Relaxed point defects in BiMgCaI (R-3m)

Each is one defect in a periodic cell, named by the atoms that it adds and removes. Nearby atoms may have rearranged, and its site needn't be the most stable one. Unless it was free, the lattice is the bulk crystal's, which may come from another functional.

One I vacancy (Bi16Ca16I15Mg16, net moment 1 μB), relaxed in r2SCAN+rVV10:
63
Lattice="2.3355 -12.1358 0 -9.3422 -16.1811 0 4.6711 -29.6653 -14.4574" pbc="T T T"
Mg -2.335 -52.588 -13.49
Mg -0.014 -48.535 -13.483
Mg -2.328 -44.489 -13.486
Mg 2.335 -44.5 -13.486
Mg -0.007 -40.445 -13.49
Mg 2.325 -36.406 -13.486
Mg 4.668 -32.373 -13.482
Mg 4.671 -40.453 -13.445
Bi -2.352 -47.184 -12.456
Bi -4.661 -43.143 -12.462
Bi 0.013 -43.139 -12.457
Bi -2.343 -39.097 -12.465
Bi 2.326 -39.1 -12.461
Bi -0.01 -35.057 -12.461
Bi 4.669 -35.076 -12.457
Bi 2.335 -31.026 -12.458
Ca -2.33 -41.792 -10.583
Ca -4.683 -37.754 -10.577
Ca -0.009 -37.752 -10.585
Ca -2.344 -33.702 -10.576
Ca 2.331 -33.722 -10.582
Ca 0.045 -29.639 -10.593
Ca 4.619 -29.635 -10.591
Ca 2.336 -25.675 -10.594
I -4.688 -40.468 -8.927
I -2.341 -36.405 -8.919
I -4.701 -32.362 -8.926
I 0.005 -32.341 -8.926
I -2.312 -28.32 -8.928
I 0.015 -24.294 -8.927
I 2.321 -20.202 -8.927
I 0.016 -29.655 -5.554
I 2.335 -25.636 -5.553
I 2.318 -17.521 -5.556
I -4.678 -37.758 -5.542
I -2.338 -33.705 -5.543
I -4.672 -29.66 -5.545
I -2.334 -25.618 -5.543
I -0.001 -21.578 -5.543
Ca -4.678 -32.359 -3.886
Ca -7.011 -28.318 -3.877
Ca -2.334 -28.316 -3.884
Ca -4.672 -24.273 -3.884
Ca 0.004 -24.274 -3.877
Ca -2.334 -20.223 -3.884
Ca 2.332 -20.226 -3.879
Ca 0.002 -16.181 -3.866
Bi -4.669 -26.969 -1.998
Bi -7.01 -22.919 -2.003
Bi -2.339 -22.923 -2
Bi -4.676 -18.875 -1.997
Bi -0.002 -18.877 -1.996
Bi -2.34 -14.833 -1.995
Bi 2.337 -14.834 -1.993
Bi 0 -10.788 -1.981
Mg -7.004 -25.618 -0.975
Mg -4.673 -21.572 -0.979
Mg -7.01 -17.525 -0.972
Mg -2.34 -17.53 -0.974
Mg -4.672 -13.481 -0.974
Mg -0.001 -13.487 -0.97
Mg -2.338 -9.44 -0.972
Mg -0.002 -5.396 -0.973
